Relaxed surfaces of Na2SrSb2GeP6O24 (R3)

Miller indices refer to the conventional cell with roughly a = 8.6 Å, c = 22.6 Å. A slab's termination, or an adsorbate's site, needn't be the most stable one. Unless it was free, the lattice is the bulk crystal's, which may come from another functional.

A (10-14) slab (3 Ge, 6 Na, 72 O, 18 P, 6 Sb and 3 Sr atoms), relaxed in r2SCAN with the first 40 atoms held:
108
Lattice="8.395 0 0 0 12.2916 0 0 0 28.6162" pbc="T T F"
O 3.921 6.164 11.95
O 4.547 10.981 11.976
O 2.721 1.514 12.17
O 7.616 6.738 12.201
O 7.878 9.173 12.313
O 0.399 0.701 12.376
O 0.663 3.084 12.386
Sb 0 4.933 12.47
Sb 0 11.064 12.489
P 1.39 1.796 12.904
P 7.324 7.953 13.145
O 4.54 3.063 13.378
O 6.756 4.417 13.425
O 5.87 8.072 13.437
O 1.643 10.712 13.513
O 2.801 8.449 13.732
O 0.975 5.323 14.132
O 7.269 11.418 14.064
Na 4.197 0.495 14.221
P 5.788 3.458 14.199
Na 4.197 6.587 14.29
O 8.221 7.729 14.344
O 1.594 1.768 14.376
P 2.311 9.647 14.465
O 6.451 2.246 14.748
O 3.498 10.451 15.096
O 5.255 4.445 15.295
O 1.377 9.372 15.625
P 7.155 11.11 15.606
O 2.741 4.99 15.72
P 1.216 5.357 15.68
O 7.192 9.61 15.811
O 5.676 11.516 15.926
Ge 0 8.256 16.09
Sr 0 2.045 16.175
O 1.134 6.781 16.276
O 0.35 4.423 16.446
O 8.118 11.898 16.42
O 6.919 7.248 16.64
O 3.418 0.18 16.671
O 4.763 10.085 7.077
O 3.868 7.698 7.595
O 3.79 0.626 7.726
O 3.695 3.144 7.783
O 6.328 8.082 7.869
P 4.966 8.669 7.926
Sb 4.19 5.125 7.967
Sb 4.057 11.17 8.521
O 1.718 1.78 8.639
P 3.186 1.897 8.561
O 2.206 10.78 8.74
O 5.911 4.897 8.952
O 0.063 9.53 9.067
O 7.023 2.617 9.276
O 4.684 9.399 9.336
Na 7.945 7.329 9.375
O 3.143 5.618 9.593
Na 0.012 0.947 9.746
O 5.277 11.998 9.739
P 1.313 9.895 9.775
O 3.922 1.858 9.896
P 6.547 3.836 9.953
O 2.1 8.776 10.372
O 7.688 4.682 10.628
O 1.067 11.032 10.85
O 5.529 3.628 11.076
P 2.958 5.358 11.134
O 6.946 11.549 11.302
P 5.453 11.947 11.305
O 2.98 3.857 11.355
O 1.488 5.767 11.458
Ge 4.183 2.521 11.604
Sr 4.121 8.588 11.688
O 5.343 1.063 11.898
O 3.577 2.623 16.435
O 4.861 8.796 16.838
Sb 4.185 4.453 16.929
Sb 4.19 10.652 16.938
O 4.601 6.391 16.977
P 3.191 1.49 17.434
P 5.604 7.53 17.401
O 2.544 10.137 17.804
O 0.413 8.681 17.873
O 1.821 1.575 17.991
O 5.733 3.945 17.984
O 4.355 1.581 18.456
O 7.485 2.245 18.5
O 3.013 4.444 18.497
O 4.978 11.159 18.645
P 1.552 9.332 18.722
Na 0.451 6.22 18.819
O 5.792 7.605 18.878
Na 0.088 0.116 19.055
P 6.733 3.406 19.08
O 2.292 8.2 19.416
O 7.516 4.577 19.577
O 0.929 10.331 19.657
P 2.981 4.516 20.087
Ge 4.424 1.901 20.165
P 5.274 11.357 20.192
O 5.876 2.857 20.318
O 6.672 11.855 20.306
O 1.635 5.033 20.48
O 3.122 2.995 20.599
O 4.114 5.355 20.608
Sr 4.283 7.801 20.677
O 4.304 0.265 20.764
O 4.846 10.136 20.943

A (01-12) slab (2 Ge, 4 Na, 48 O, 12 P, 4 Sb and 2 Sr atoms), relaxed in r2SCAN with the first 31 atoms held:
72
Lattice="8.395 0 0 0 8.9782 0 0 0 28.0563" pbc="T T F"
O 7.695 8.571 11.664
O 5.841 1.193 11.778
O 5.255 3.896 11.82
O 0.35 2.748 11.905
Sb 4.197 2.244 12.034
Sb 0 6.754 12.047
O 2.741 3.522 12.403
P 2.957 8.123 12.366
O 3.071 0.709 12.532
O 0.975 5.135 12.588
P 1.216 3.596 12.764
O 1.479 7.842 12.8
O 3.921 7.384 13.226
O 7.616 7.188 13.82
Na 0 0.678 13.909
O 4.597 2.534 13.944
Na 4.197 5.093 13.861
O 1.134 3.133 14.236
O 6.919 2.814 14.735
O 8.221 5.144 15.004
P 5.588 2.109 15.083
P 7.324 6.359 15.117
O 5.792 0.64 15.191
O 5.87 6.078 15.261
Sr 4.197 7.853 15.631
O 2.254 0.313 15.7
Ge 0 3.454 15.689
O 2.801 5.82 15.665
O 4.861 2.742 16.319
O 7.878 7.299 16.255
O 0.342 1.753 16.389
O 3.65 2.126 7.665
O 0.53 5.952 7.915
Na 0.258 8.289 8.327
O 4.15 8.857 8.642
O 2.748 6.651 8.682
P 3.325 1.219 8.801
O 1.836 0.914 8.919
P 1.444 5.855 9.092
Sr 0.211 2.766 9.4
O 7.107 0.808 9.564
Ge 4.116 7.342 9.64
O 6.72 4.191 9.743
O 1.765 4.533 9.703
O 4.724 5.68 10.121
O 3.79 1.945 10.153
O 0.653 6.764 10.216
O 5.625 7.965 10.509
P 6.537 0.181 10.792
P 5.894 4.875 10.754
O 2.982 7.815 10.895
O 6.709 5.795 11.735
O 1.4 4.011 16.754
P 1.598 0.972 16.87
P 2.295 5.211 16.94
O 7.23 3.899 17.103
O 2.593 1.808 17.764
O 3.458 4.675 17.889
O 1.607 6.269 17.915
O 4.838 7.955 17.937
O 1.135 8.901 17.961
Sb 4.29 2.805 18.124
Sb 8.337 7.36 18.076
P 7.223 4.239 18.599
O 7.209 5.878 18.716
O 7.114 8.66 18.821
O 5.301 1.312 18.904
O 5.682 3.999 19.013
P 5.507 8.706 19.062
O 8.207 3.648 19.496
Na 4.635 6.121 19.482
O 5.171 8.202 20.41

A (10-11) slab (2 Ge, 4 Na, 48 O, 12 P, 4 Sb and 2 Sr atoms), relaxed in r2SCAN with the first 29 atoms held:
72
Lattice="8.395 0 0 -4.1975 7.9365 0 0 0 29.3464" pbc="T T F"
O -1.944 4.136 11.969
O -1.639 6.675 12.098
P -2.607 5.447 12.198
O 3.418 1.347 12.394
Sr 0 3.167 13.034
O 0.975 7.026 13.193
O 5.255 5.645 13.659
P 3.127 1.819 13.858
O 3.68 3.296 13.859
Na 0 0.045 14.035
O 1.673 1.752 14.167
O 2.741 5.857 14.318
P 1.216 6.182 14.491
O 6.999 1.898 14.623
O 0.35 4.979 14.598
O 4.023 0.958 14.723
Sb 4.197 4.759 15.069
O 5.841 3.891 15.716
O 1.134 7.023 15.785
P 6.508 2.475 15.904
O 4.597 6.416 16.062
O -1.476 7.204 16.349
Ge 4.197 0.41 16.463
O 3.071 4.165 16.569
O 5.574 1.594 16.707
O -0.7 2.784 16.878
O 2.995 1.687 16.994
P -2.807 7.024 17.114
O 0.663 0.443 17.413
O 2.772 0.329 7.52
Sb 0.039 2.516 8.321
O 4.916 5.201 8.269
P 2.406 0.401 8.934
O 0.414 4.297 9.024
O 1.576 1.727 9.266
O 2.717 5.063 9.477
Ge 4.27 6.138 9.545
O -2.565 7.157 9.546
O 3.224 7.619 9.674
O 3.61 0.58 9.937
O -1.126 2.138 9.875
P 1.354 4.858 10.144
O 0.696 6.211 10.489
P 7.228 0.819 10.723
Na 3.741 3.047 10.742
O 5.775 0.815 11.253
O 1.509 3.944 11.316
O 4.55 5.629 11.279
Sb 0.002 7.638 11.605
O -0.192 0.833 11.847
P 2.927 3.054 17.684
Na 0.136 5.275 17.662
O 1.428 3.222 18.11
O 0.408 7.667 18.163
O -2.646 6.165 18.325
Sb -0.011 1.894 18.489
O 3.837 3.31 18.829
O 6.836 0.782 18.878
O 2.178 6.276 19.243
P 1.547 7.661 19.242
O -0.829 3.303 19.602
O 1.083 1.29 19.972
Sr 4.373 5.34 20.147
O 5.154 0.084 20.575
P -1.254 3.247 21.132
O 5.632 3.206 21.239
P 0.633 0.915 21.446
O 4.359 7.433 21.485
Na 3.923 1.547 21.643
O -0.672 1.858 21.681
O -0.674 4.423 21.836
O 1.743 1.315 22.35

A (10-11) slab (2 Ge, 4 Na, 48 O, 12 P, 4 Sb and 2 Sr atoms), relaxed in r2SCAN with the first 29 atoms held:
72
Lattice="8.395 0 0 -4.1975 7.9365 0 0 0 29.3464" pbc="T T F"
O -1.944 4.136 11.969
O -1.639 6.675 12.098
P -2.607 5.447 12.198
O 3.418 1.347 12.394
Sr 0 3.167 13.034
O 0.975 7.026 13.193
O 5.255 5.645 13.659
P 3.127 1.819 13.858
O 3.68 3.296 13.859
Na 0 0.045 14.035
O 1.673 1.752 14.167
O 2.741 5.857 14.318
P 1.216 6.182 14.491
O 6.999 1.898 14.623
O 0.35 4.979 14.598
O 4.023 0.958 14.723
Sb 4.197 4.759 15.069
O 5.841 3.891 15.716
O 1.134 7.023 15.785
P 6.508 2.475 15.904
O 4.597 6.416 16.062
O -1.476 7.204 16.349
Ge 4.197 0.41 16.463
O 3.071 4.165 16.569
O 5.574 1.594 16.707
O -0.7 2.784 16.878
O 2.995 1.687 16.994
P -2.807 7.024 17.114
O 0.663 0.443 17.413
O 2.768 0.332 7.52
Sb 0.039 2.517 8.321
O 4.921 5.188 8.279
P 2.404 0.402 8.935
O 0.411 4.296 9.029
O 1.573 1.727 9.269
O 2.715 5.065 9.474
Ge 4.272 6.136 9.546
O -2.565 7.156 9.547
O 3.225 7.617 9.675
O 3.608 0.581 9.936
O -1.129 2.136 9.872
P 1.354 4.859 10.145
O 0.697 6.215 10.487
P 7.228 0.818 10.722
Na 3.743 3.047 10.735
O 5.775 0.814 11.255
O 1.511 3.949 11.32
O 4.548 5.629 11.281
Sb 0.002 7.638 11.604
O -0.192 0.835 11.846
Na 0.16 5.268 17.601
P 2.928 3.054 17.685
O 1.429 3.221 18.107
O 0.416 7.658 18.158
O -2.644 6.165 18.325
Sb -0.012 1.895 18.49
O 3.839 3.306 18.83
O 6.818 0.816 18.897
O 2.23 6.285 19.198
P 1.561 7.651 19.234
O -0.808 3.314 19.608
O 1.087 1.285 19.968
Sr 4.387 5.337 20.15
O 5.146 0.036 20.566
P -1.218 3.266 21.142
O 5.669 3.25 21.256
P 0.645 0.921 21.446
O 4.376 7.437 21.496
Na 3.958 1.562 21.607
O -0.658 1.86 21.684
O -0.586 4.418 21.841
O 1.768 1.321 22.337

A (11-26) slab (4 Ge, 8 Na, 96 O, 24 P, 8 Sb and 4 Sr atoms), relaxed in r2SCAN with the first 66 atoms held:
144
Lattice="12.2916 0 0 -5.7336 13.3623 0 0 0 27.8381" pbc="T T F"
O 11.548 1.152 11.667
O 5.685 5.973 11.713
O -4.687 12.814 11.68
O 5.248 12.018 11.782
O 4.718 2.075 12.002
P 8.354 8.733 11.964
O 0.431 11.437 12.016
P 10.016 4.533 12.081
O -4.219 10.233 12.21
Ge -3.211 11.808 12.234
Sr 2.869 11.779 12.155
P 6.181 13.091 12.214
O -2.095 13.261 12.212
Na 0.853 3.003 12.527
O -1.317 5.704 12.486
Na 7.053 3.026 12.592
P 2.219 6.333 12.56
O -2.649 8.221 12.695
O 2.338 4.865 12.771
Sb -0.801 7.568 12.838
Sb 5.331 7.561 12.82
O 7.259 7.976 12.793
O -1.857 10.768 12.901
P 3.913 1.167 12.993
P -0.357 10.801 13.106
O 3.44 7.133 13.159
O 8.326 0.521 13.317
O 9.621 3.631 13.272
O 0.049 9.301 13.299
O 1.004 6.923 13.353
O 2.716 1.874 13.52
O 11.881 0.02 13.754
O -3.738 12.228 13.938
O 5.269 9.115 14.035
O 4.978 0.856 14.114
O 3.07 10.425 14.15
O 7.605 4.903 14.489
O 5.815 6.603 14.475
O -0.049 11.424 14.521
O 5.248 4.107 14.591
P 8.354 0.822 14.773
O 0.431 3.525 14.824
O -1.016 7.526 14.81
P 4.282 9.984 14.889
O 8.072 2.321 15.019
Sr 2.869 3.868 14.963
Ge 9.081 3.896 15.043
P 6.181 5.18 15.023
O -2.095 5.35 15.021
Na 7.411 8.454 15.335
O 5.241 11.155 15.294
Na 1.319 8.477 15.4
P -3.514 11.784 15.369
O 9.642 0.31 15.503
O 7.259 0.064 15.601
O -3.396 10.316 15.579
Sb -0.403 13.013 15.629
Sb 5.757 13.019 15.646
O 10.434 2.857 15.709
P -1.82 6.618 15.801
P -0.357 2.89 15.914
O -2.294 12.584 15.967
O 0.049 1.39 16.107
O 2.592 5.972 16.125
O 3.888 9.082 16.081
O -4.729 12.374 16.161
O 8.334 1.344 8.263
O -3.57 12.38 8.326
O 3.642 3.063 8.386
O 1.006 2.683 8.632
O -1.073 12.127 8.621
O 1.927 4.977 8.735
O -1.459 7.061 8.838
O 0.992 7.319 8.863
P 2.204 3.45 9.019
O -0.363 9.352 8.971
O 3.559 7.939 9.062
O 5.2 9.825 9.13
P -2.379 12.532 9.243
O 6.325 6.003 9.252
Sr 8.635 6.386 9.293
P -0.352 7.916 9.39
Ge 2.508 6.528 9.463
Na 0.79 11.149 9.532
P 7.706 1.069 9.595
O 6.202 1.522 9.636
Na 7.256 10.752 9.55
O 3.479 0.656 9.74
P 4.135 9.136 9.923
O 3.949 5.564 9.992
Sb 10.559 1.995 10.103
Sb 4.452 2.325 10.062
O 2.057 12.999 10.059
P 5.426 5.422 10.277
O 5.651 3.882 10.436
O 2.984 10.01 10.364
O 2.646 3.161 10.526
O 8.322 8.416 10.505
O -2.728 11.587 10.456
O 8.576 1.946 10.662
O -0.408 7.866 10.975
O 1.985 6.795 11.132
O -1.339 3.642 11.176
O 4.855 8.537 11.215
O 8.836 5.018 11.298
O -3.006 7.364 16.334
O 6.166 5.5 16.536
O 8.519 4.269 16.775
O 5.298 1.142 16.908
O 3.188 2.546 16.947
O -0.833 6.289 16.964
O 0.178 11.884 17.141
O 0.005 3.501 17.313
O 6.613 8.379 17.288
O 1.568 9.723 17.411
P 2.649 6.169 17.612
O 5.495 12.822 17.582
P 4.29 1.977 17.803
Ge 3.359 9.376 17.781
O 3.633 11.183 17.85
Na 1.642 0.949 17.856
Sr -3.209 9.208 17.936
O 2.877 7.622 18.05
O -0.848 9.79 18.074
P 0.412 10.629 18.07
O 8.067 2.206 18.217
P 8.518 3.633 18.177
O 3.783 5.252 18.239
O 5.292 3.116 18.346
Sb 5.692 5.024 18.307
O 1.431 5.671 18.396
Sb -0.502 5.027 18.496
P 4.467 12.248 18.626
Na 7.066 0.191 18.747
P 6.139 8.299 18.716
O 9.857 3.904 18.845
O 3.782 1.147 18.932
O 4.777 9.072 18.884
O 7.455 4.577 18.969
O 5.817 6.769 19.134
O 9.328 0.002 19.158
O 0.889 11.184 19.375
O 7.207 8.817 19.633
O 5.211 11.727 19.824

A (11-26) slab (4 Ge, 8 Na, 96 O, 24 P, 8 Sb and 4 Sr atoms), relaxed in r2SCAN with the first 66 atoms held:
144
Lattice="12.2916 0 0 -5.7336 13.3623 0 0 0 27.8381" pbc="T T F"
O 11.548 1.152 11.667
O 5.685 5.973 11.713
O -4.687 12.814 11.68
O 5.248 12.018 11.782
O 4.718 2.075 12.002
P 8.354 8.733 11.964
O 0.431 11.437 12.016
P 10.016 4.533 12.081
O -4.219 10.233 12.21
Ge -3.211 11.808 12.234
Sr 2.869 11.779 12.155
P 6.181 13.091 12.214
O -2.095 13.261 12.212
Na 0.853 3.003 12.527
O -1.317 5.704 12.486
Na 7.053 3.026 12.592
P 2.219 6.333 12.56
O -2.649 8.221 12.695
O 2.338 4.865 12.771
Sb -0.801 7.568 12.838
Sb 5.331 7.561 12.82
O 7.259 7.976 12.793
O -1.857 10.768 12.901
P 3.913 1.167 12.993
P -0.357 10.801 13.106
O 3.44 7.133 13.159
O 8.326 0.521 13.317
O 9.621 3.631 13.272
O 0.049 9.301 13.299
O 1.004 6.923 13.353
O 2.716 1.874 13.52
O 11.881 0.02 13.754
O -3.738 12.228 13.938
O 5.269 9.115 14.035
O 4.978 0.856 14.114
O 3.07 10.425 14.15
O 7.605 4.903 14.489
O 5.815 6.603 14.475
O -0.049 11.424 14.521
O 5.248 4.107 14.591
P 8.354 0.822 14.773
O 0.431 3.525 14.824
O -1.016 7.526 14.81
P 4.282 9.984 14.889
O 8.072 2.321 15.019
Sr 2.869 3.868 14.963
Ge 9.081 3.896 15.043
P 6.181 5.18 15.023
O -2.095 5.35 15.021
Na 7.411 8.454 15.335
O 5.241 11.155 15.294
Na 1.319 8.477 15.4
P -3.514 11.784 15.369
O 9.642 0.31 15.503
O 7.259 0.064 15.601
O -3.396 10.316 15.579
Sb -0.403 13.013 15.629
Sb 5.757 13.019 15.646
O 10.434 2.857 15.709
P -1.82 6.618 15.801
P -0.357 2.89 15.914
O -2.294 12.584 15.967
O 0.049 1.39 16.107
O 2.592 5.972 16.125
O 3.888 9.082 16.081
O -4.729 12.374 16.161
O 8.321 1.318 8.261
O -3.547 12.373 8.316
O 3.661 3.092 8.385
O 1.028 2.708 8.59
O -1.046 12.153 8.645
O 1.927 5.004 8.727
O 1.038 7.417 8.878
O -0.59 9.248 8.908
P 2.219 3.48 9.004
O -1.379 6.823 8.966
O 3.618 7.927 9.067
O 5.198 9.861 9.147
P -2.367 12.539 9.245
O 6.32 5.996 9.251
Sr 8.631 6.387 9.293
P -0.369 7.851 9.402
Ge 2.518 6.555 9.461
Na 0.73 11.028 9.544
P 7.688 1.036 9.59
O 6.193 1.514 9.641
Na 7.262 10.764 9.556
O 3.46 0.669 9.738
P 4.145 9.141 9.93
O 3.943 5.556 10
O 2.02 12.959 10.037
Sb 10.545 1.987 10.107
Sb 4.448 2.328 10.062
P 5.421 5.418 10.278
O 5.65 3.879 10.441
O 2.972 9.982 10.378
O 2.635 3.17 10.513
O 8.325 8.417 10.504
O -2.723 11.592 10.455
O 8.568 1.9 10.665
O -0.371 7.929 10.992
O 1.985 6.792 11.132
O -1.346 3.635 11.177
O 4.88 8.559 11.224
O 8.833 5.015 11.301
O -3.006 7.366 16.332
O 6.164 5.499 16.536
O 8.518 4.272 16.773
O 5.293 1.149 16.904
O 3.181 2.551 16.953
O -0.835 6.29 16.966
O 0.176 11.895 17.148
O 0.002 3.5 17.314
O 6.615 8.376 17.295
O 1.575 9.742 17.401
P 2.645 6.168 17.612
O 5.495 12.833 17.579
P 4.287 1.978 17.802
Ge 3.362 9.372 17.782
Na 1.626 0.948 17.863
Sr -3.203 9.21 17.932
O 3.663 11.166 17.864
O 2.846 7.628 18.046
O -0.843 9.791 18.069
P 0.415 10.633 18.067
O 8.085 2.209 18.221
P 8.523 3.635 18.175
O 3.791 5.268 18.241
Sb 5.696 5.021 18.308
O 5.283 3.115 18.354
O 1.436 5.653 18.395
Sb -0.506 5.025 18.499
P 4.503 12.228 18.645
Na 7.116 0.191 18.741
P 6.138 8.29 18.722
O 9.859 3.926 18.842
O 3.774 1.141 18.925
O 4.77 9.04 18.892
O 7.456 4.576 18.969
O 5.839 6.76 19.144
O 3.615 13.317 19.197
O 0.891 11.18 19.376
O 7.209 8.82 19.633
O 5.304 11.692 19.797

A (2-1-13) slab (3 Ge, 6 Na, 72 O, 18 P, 6 Sb and 3 Sr atoms), relaxed in r2SCAN with the first 41 atoms held:
108
Lattice="8.9782 0 0 3.9248 14.0008 0 0 0 26.2976" pbc="T T F"
O 2.534 8.963 11.213
O 11.726 13.584 11.234
Sb 6.754 13.208 11.259
O 7.299 3.353 11.369
Na 5.093 8.64 11.462
Ge 3.454 4.066 11.653
O 8.571 12.746 11.91
O 7.384 8.669 12.155
O 5.144 4.208 12.345
O 5.755 11.92 12.359
O 3.133 5.72 12.464
O 2.742 0.612 12.631
P 6.359 3.353 12.636
O 10.171 11.029 12.618
O 3.896 10.483 12.835
O 6.078 1.982 13.141
Sb 11.223 9.438 13.105
O 0.64 1.942 13.239
O 2.814 3.155 13.156
O 9.687 8.208 13.15
P 9.124 12.054 13.201
Na 9.656 4.844 13.254
P 8.123 8.178 13.349
P 2.109 1.806 13.425
O 3.522 7.967 13.411
Sr 7.853 0.316 13.54
O 7.842 6.658 13.605
P 4.896 11.436 13.577
O 7.188 4.181 13.675
P 3.596 6.438 13.752
O 7.944 11.287 13.76
O 5.135 6.298 14.015
O 9.745 13.046 14.12
O 4.238 12.538 14.327
O 5.678 10.518 14.543
O 7.781 8.856 14.659
O 2.534 1.412 14.882
Sb 6.754 5.657 14.928
O 2.748 6.034 14.904
O 11.224 9.803 15.039
Na 5.093 1.089 15.131
O 7.572 10.636 7.843
Na 2.851 4.467 7.852
O 4.568 5.989 7.931
O 3.556 2.323 8.394
O 5.259 11.484 8.43
O 6.202 4.393 8.785
O 3.19 9.583 8.774
O 12.201 13.077 8.776
O 10.414 5.791 9.045
P 6.616 10.726 8.952
Ge 3.641 11.339 8.968
O 8.894 3.896 9.148
P 5.099 5.549 9.249
O 5.799 1.639 9.431
O 8.439 1.396 9.489
Sb 7.246 2.982 9.537
O 9.688 9.24 9.462
P 4.182 1.765 9.601
O 6.156 9.498 9.679
Na 9.512 12.705 9.735
O 3.837 0.248 9.872
Sr 7.909 7.658 9.873
P 11.025 9.633 9.903
O 4.001 4.797 10.03
O 7.16 11.785 10.006
P 9.759 4.943 10.084
O 5.798 6.554 10.122
O 11.221 11.196 10.144
P 12.559 13.977 10.059
O 5.098 13.8 10.309
O 1.71 4.015 10.939
O 3.92 2.409 10.954
O 8.833 5.677 11.02
Ge 7.388 10.507 15.375
O 8.451 5.081 15.736
O 5.552 4.315 15.765
O 7.953 0.971 15.929
O 9.047 10.533 16.115
O 9.807 3.156 16.187
O 7.081 12.213 16.159
O 6.683 7.04 16.296
P 10.315 9.709 16.364
Na 4.315 10.784 16.525
O 4.471 8.269 16.617
Sb 2.172 1.861 16.706
O 3.456 3.296 16.765
O 10.132 8.29 16.75
O 6.586 9.583 16.779
P 8.961 4.267 16.976
O 3.54 0.533 17.084
P 5.928 8.195 17.061
O 9.32 13.018 17.102
P 8.336 0.37 17.235
P 4.943 3.883 17.159
O 12.318 12.786 17.175
Sr 2.774 6.582 17.321
P 7.763 12.962 17.348
O 11.106 10.535 17.403
O 5.689 2.65 17.61
O 0.86 0.804 17.654
O 7.864 3.709 17.848
O 9.92 5.062 17.809
O 4.656 5.065 18.008
O 7.414 0.522 18.442
Sb 10.718 12.421 18.415
O 5.969 7.925 18.539
O 7.391 12.504 18.693

A (10-11) slab (2 Ge, 4 Na, 48 O, 12 P, 4 Sb and 2 Sr atoms), relaxed in r2SCAN with the first 28 atoms held:
72
Lattice="8.395 0 0 -4.1975 7.9365 0 0 0 29.0498" pbc="T T F"
O -2.82 7.311 12.013
O 3.498 0.564 12.184
O 2.995 7.403 12.301
P 1.39 4.804 12.42
O 0.663 6.159 12.719
Na 4.197 2.987 12.776
P 7.155 0.821 12.976
O 5.676 0.977 13.469
O 4.54 5.584 13.526
O 1.594 3.951 13.622
Sb 0 7.64 13.829
O -0.277 1.013 14.093
O -1.944 4.136 14.198
O -1.639 6.675 14.328
P -2.607 5.447 14.427
O 3.418 1.347 14.623
Sr 0 3.167 15.264
O 0.975 7.026 15.422
O 5.255 5.645 15.888
P 3.127 1.819 16.088
O 3.68 3.296 16.088
Na 0 0.045 16.264
O 1.673 1.752 16.396
O 2.741 5.857 16.547
P 1.216 6.182 16.72
O 0.35 4.979 16.827
O 6.999 1.898 16.852
O 4.023 0.958 16.953
O 3.336 7.175 7.588
Sr 3.137 2.084 8.719
O 4.571 4.103 8.744
O 1.022 3.139 8.902
P 3.08 7.493 9.046
O 1.584 7.284 9.215
O 7.642 1.055 9.289
Na -0.142 5.815 9.585
O -1.537 3.661 9.663
O -1.434 7.783 9.881
P 5.329 3.763 10.004
O 3.959 6.652 9.971
Sb -0.04 2.568 10.344
O 4.756 2.457 10.538
O 1.638 1.71 11.098
O 5.324 4.816 11.149
P 2.293 0.297 11.236
O 0.392 4.228 11.368
O 2.719 4.979 11.654
Ge 4.187 6.129 11.739
O 7.313 1.964 11.913
Sb 4.185 4.751 17.292
O 5.778 3.815 17.993
O 1.136 7.012 18.02
P 6.513 2.433 18.159
O 4.579 6.387 18.305
O -1.491 7.229 18.461
Ge 4.195 0.411 18.672
O 2.958 4.144 18.7
O 5.679 1.466 18.996
O -0.7 2.813 19.131
O 3.102 1.705 19.32
P -2.76 6.952 19.324
Na -0.367 5.14 19.418
O 0.763 0.378 19.672
P 3.022 3.122 19.911
O -2.432 6.038 20.438
O 0.241 7.598 20.396
O 1.564 3.164 20.467
Sb 0.065 1.861 20.744
O 4.093 3.461 20.874
P 1.42 7.035 21.165
O 2.59 7.89 21.395
O 1.228 5.659 21.612

A (10-11) slab (2 Ge, 4 Na, 48 O, 12 P, 4 Sb and 2 Sr atoms), relaxed in r2SCAN with the first 28 atoms held:
72
Lattice="8.395 0 0 -4.1975 7.9365 0 0 0 29.0498" pbc="T T F"
O -2.82 7.311 12.013
O 3.498 0.564 12.184
O 2.995 7.403 12.301
P 1.39 4.804 12.42
O 0.663 6.159 12.719
Na 4.197 2.987 12.776
P 7.155 0.821 12.976
O 5.676 0.977 13.469
O 4.54 5.584 13.526
O 1.594 3.951 13.622
Sb 0 7.64 13.829
O -0.277 1.013 14.093
O -1.944 4.136 14.198
O -1.639 6.675 14.328
P -2.607 5.447 14.427
O 3.418 1.347 14.623
Sr 0 3.167 15.264
O 0.975 7.026 15.422
O 5.255 5.645 15.888
P 3.127 1.819 16.088
O 3.68 3.296 16.088
Na 0 0.045 16.264
O 1.673 1.752 16.396
O 2.741 5.857 16.547
P 1.216 6.182 16.72
O 0.35 4.979 16.827
O 6.999 1.898 16.852
O 4.023 0.958 16.953
O 3.449 7.192 7.579
Sr 3.13 2.083 8.72
O 4.568 4.1 8.745
O 1.02 3.15 8.901
P 3.098 7.494 9.02
O 1.604 7.272 9.163
O 7.635 1.06 9.289
Na -0.112 5.81 9.561
O -1.538 3.665 9.664
O -1.427 7.773 9.88
P 5.329 3.764 10.004
O 3.957 6.659 9.974
Sb -0.041 2.569 10.341
O 4.758 2.459 10.539
O 1.642 1.705 11.083
O 5.322 4.819 11.147
P 2.296 0.292 11.232
O 0.393 4.226 11.37
O 2.719 4.98 11.654
Ge 4.186 6.13 11.74
O 7.317 1.963 11.913
Sb 4.185 4.751 17.292
O 5.778 3.815 17.993
O 1.136 7.012 18.02
P 6.513 2.432 18.159
O 4.579 6.386 18.305
O -1.491 7.228 18.459
Ge 4.194 0.41 18.671
O 2.959 4.142 18.7
O 5.678 1.466 18.996
O -0.7 2.812 19.132
O 3.102 1.705 19.32
P -2.759 6.953 19.323
Na -0.37 5.14 19.413
O 0.765 0.381 19.669
P 3.021 3.121 19.912
O -2.432 6.042 20.44
O 0.24 7.596 20.395
O 1.563 3.162 20.469
Sb 0.063 1.859 20.745
O 4.086 3.462 20.88
P 1.422 7.035 21.162
O 2.593 7.89 21.385
O 1.232 5.661 21.616
